Relaxed structures: Fm-3m Au(100) on Pbcn Rh2S3(100)

9 cells of Au(100) on 2 of Rh2S3(100), with [01-1] along [011]; the film is strained by −0.4% and −2.9% in the plane and +2.6% along its normal. The learned potential PET-MAD placed the film on the substrate, for up to three pairs of terminations. DFT then relaxed up to 6 Å on each side of the interface, with the rest of the substrate held and the rest of the film rigid, and the same atoms of each slab alone.

The interface (Au54Rh48S72), relaxed in r2SCAN+rVV10:
174
Lattice="5.9894 6.1446 0 -5.9894 6.1446 0 0 0 50.4" pbc="T T F"
S 2.353 3.712 6.973
S -2.359 6.779 6.974
S 3.631 6.779 6.974
S 2.353 9.856 6.973
Rh -1.606 2.778 7.493
Rh -4.393 5.851 7.493
Rh 1.596 5.851 7.493
Rh -1.606 8.923 7.493
S 0.33 1.489 8.211
S -0.335 4.557 8.21
S 0.33 7.633 8.211
S -0.335 10.701 8.21
Rh 1.502 3.262 9.18
Rh -1.504 6.332 9.177
Rh 4.485 6.332 9.177
Rh 1.502 9.406 9.18
S -3.622 5.468 9.601
S 2.368 5.468 9.601
S -2.371 8.537 9.602
S 3.618 8.537 9.602
S 0.655 2.417 11.206
S -0.655 5.49 11.206
S 5.334 5.49 11.206
S 0.655 8.561 11.206
Rh -1.482 3.269 11.589
Rh -4.507 6.341 11.587
Rh 1.482 6.341 11.587
Rh -1.482 9.413 11.589
S -3.283 4.608 12.498
S 2.706 4.608 12.498
S -2.706 7.681 12.498
S 3.283 7.681 12.498
Rh 1.489 2.872 13.403
Rh -1.489 5.944 13.403
Rh 4.5 5.944 13.403
Rh 1.489 9.016 13.403
S -0.654 3.727 13.785
S -5.335 6.799 13.785
S 0.654 6.799 13.785
S -0.654 9.871 13.785
S 2.341 3.727 15.453
S -2.341 6.799 15.453
S 3.648 6.799 15.453
S 2.341 9.871 15.453
Rh -1.505 2.872 15.835
Rh -4.484 5.944 15.835
Rh 1.505 5.944 15.835
Rh -1.505 9.016 15.835
S 0.288 1.536 16.74
S -0.289 4.608 16.74
S 0.289 7.681 16.74
S -0.288 10.753 16.74
Rh 1.505 3.273 17.646
Rh -1.505 6.345 17.646
Rh 4.484 6.345 17.646
Rh 1.505 9.418 17.646
S -2.341 2.418 18.028
S -3.648 5.49 18.028
S 2.341 5.49 18.028
S -2.341 8.562 18.028
S 0.654 2.418 19.696
S -0.654 5.49 19.696
S 5.335 5.49 19.696
S 0.654 8.562 19.696
Rh -1.489 3.273 20.077
Rh -4.5 6.345 20.077
Rh 1.489 6.345 20.077
Rh -1.489 9.418 20.077
S -3.283 4.608 20.983
S 2.706 4.608 20.983
S -2.706 7.681 20.983
S 3.283 7.681 20.983
Rh 1.489 2.872 21.889
Rh -1.489 5.944 21.889
Rh 4.5 5.944 21.889
Rh 1.489 9.016 21.889
S -0.654 3.727 22.271
S -5.335 6.799 22.271
S 0.654 6.799 22.271
S -0.654 9.871 22.271
S 2.341 3.727 23.938
S -2.341 6.799 23.938
S 3.648 6.799 23.938
S 2.341 9.871 23.938
Rh -1.505 2.872 24.32
Rh -4.484 5.944 24.32
Rh 1.505 5.944 24.32
Rh -1.505 9.016 24.32
S 0.288 1.536 25.226
S -0.289 4.608 25.226
S 0.289 7.681 25.226
S -0.288 10.753 25.226
Rh 1.518 3.278 26.132
Rh -1.509 6.346 26.129
Rh 4.48 6.349 26.135
Rh 1.512 9.417 26.131
S -2.347 2.413 26.518
S -3.635 5.481 26.516
S 2.349 5.489 26.521
S -2.339 8.56 26.518
S 0.673 2.414 28.148
S -0.646 5.492 28.151
S 5.355 5.495 28.158
S 0.656 8.561 28.154
Rh -1.474 9.43 28.547
Rh -1.493 3.26 28.556
Rh -4.463 6.333 28.55
Rh 1.504 6.353 28.551
S -3.296 4.555 29.534
S 2.729 4.602 29.494
S -2.661 7.642 29.501
S 3.309 7.649 29.509
Rh 1.511 2.832 30.288
Rh -1.436 5.867 30.336
Rh 4.544 5.903 30.333
Rh 1.477 8.895 30.33
S 0.645 0.696 30.705
S -0.565 3.758 30.689
S 0.667 6.734 30.835
S -0.66 9.842 30.779
Au -2.517 9.361 32.634
Au 3.47 7.258 32.748
Au -2.54 5.231 32.846
Au 1.554 5.221 32.776
Au -4.381 7.308 32.886
Au -0.599 3.131 32.979
Au -0.629 7.28 32.956
Au 1.569 9.33 32.995
Au -0.511 11.423 33
Au 1.542 3.238 34.849
Au 3.473 5.278 34.947
Au 1.487 7.28 34.945
Au -0.538 9.341 34.949
Au -0.487 1.177 34.985
Au -2.493 3.194 35.04
Au -0.485 5.239 34.963
Au -4.492 5.251 34.992
Au -2.514 7.309 34.989
Au -0.46 3.215 37.063
Au -2.489 5.264 37.079
Au 1.504 5.261 37.051
Au -4.48 7.321 37.061
Au -0.503 7.314 37.059
Au 3.489 7.309 37.077
Au -2.502 9.373 37.058
Au 1.49 9.356 37.072
Au -0.508 11.41 37.058
Au -0.495 1.17 39.159
Au -2.491 3.218 39.159
Au 1.502 3.218 39.159
Au -4.487 5.266 39.159
Au -0.495 5.266 39.159
Au 3.498 5.266 39.159
Au -2.491 7.314 39.159
Au 1.502 7.314 39.159
Au -0.495 9.363 39.159
Au -0.499 3.209 41.283
Au -2.495 5.257 41.283
Au 1.498 5.257 41.283
Au -4.492 7.305 41.283
Au -0.499 7.305 41.283
Au 3.494 7.305 41.283
Au -2.495 9.353 41.283
Au 1.498 9.353 41.283
Au -0.499 11.401 41.283
Au -0.498 1.161 43.39
Au -2.494 3.209 43.39
Au 1.499 3.209 43.39
Au -4.491 5.258 43.39
Au -0.498 5.258 43.39
Au 3.495 5.258 43.39
Au -2.494 7.306 43.39
Au 1.499 7.306 43.39
Au -0.498 9.354 43.39

The strained slab of Fm-3m Au(100) alone (Au54), relaxed in r2SCAN+rVV10:
54
Lattice="5.9894 6.1446 0 -5.9894 6.1446 0 0 0 24" pbc="T T F"
Au -0.472 3.243 6.845
Au -2.469 5.291 6.845
Au 1.524 5.291 6.845
Au -4.465 7.339 6.845
Au -0.472 7.339 6.845
Au 3.521 7.339 6.845
Au -2.469 9.387 6.845
Au 1.524 9.387 6.845
Au -0.472 11.435 6.845
Au -0.472 1.195 8.889
Au -2.469 3.243 8.889
Au 1.524 3.243 8.889
Au -4.465 5.291 8.889
Au -0.472 5.291 8.889
Au 3.521 5.291 8.889
Au -2.469 7.339 8.889
Au 1.524 7.339 8.889
Au -0.472 9.387 8.889
Au -0.472 3.244 10.965
Au -2.468 5.292 10.965
Au 1.525 5.292 10.965
Au -4.465 7.34 10.965
Au -0.472 7.34 10.965
Au 3.521 7.34 10.965
Au -2.468 9.388 10.965
Au 1.525 9.388 10.965
Au -0.472 11.436 10.965
Au -0.471 1.195 13.054
Au -2.467 3.244 13.054
Au 1.526 3.244 13.054
Au -4.464 5.292 13.054
Au -0.471 5.292 13.054
Au 3.522 5.292 13.054
Au -2.467 7.34 13.054
Au 1.526 7.34 13.054
Au -0.471 9.388 13.054
Au -0.475 3.234 15.178
Au -2.471 5.282 15.178
Au 1.522 5.282 15.178
Au -4.468 7.331 15.178
Au -0.475 7.331 15.178
Au 3.518 7.331 15.178
Au -2.471 9.379 15.178
Au 1.522 9.379 15.178
Au -0.475 11.427 15.178
Au -0.474 1.187 17.285
Au -2.471 3.235 17.285
Au 1.522 3.235 17.285
Au -4.467 5.283 17.285
Au -0.474 5.283 17.285
Au 3.519 5.283 17.285
Au -2.471 7.331 17.285
Au 1.522 7.331 17.285
Au -0.474 9.38 17.285
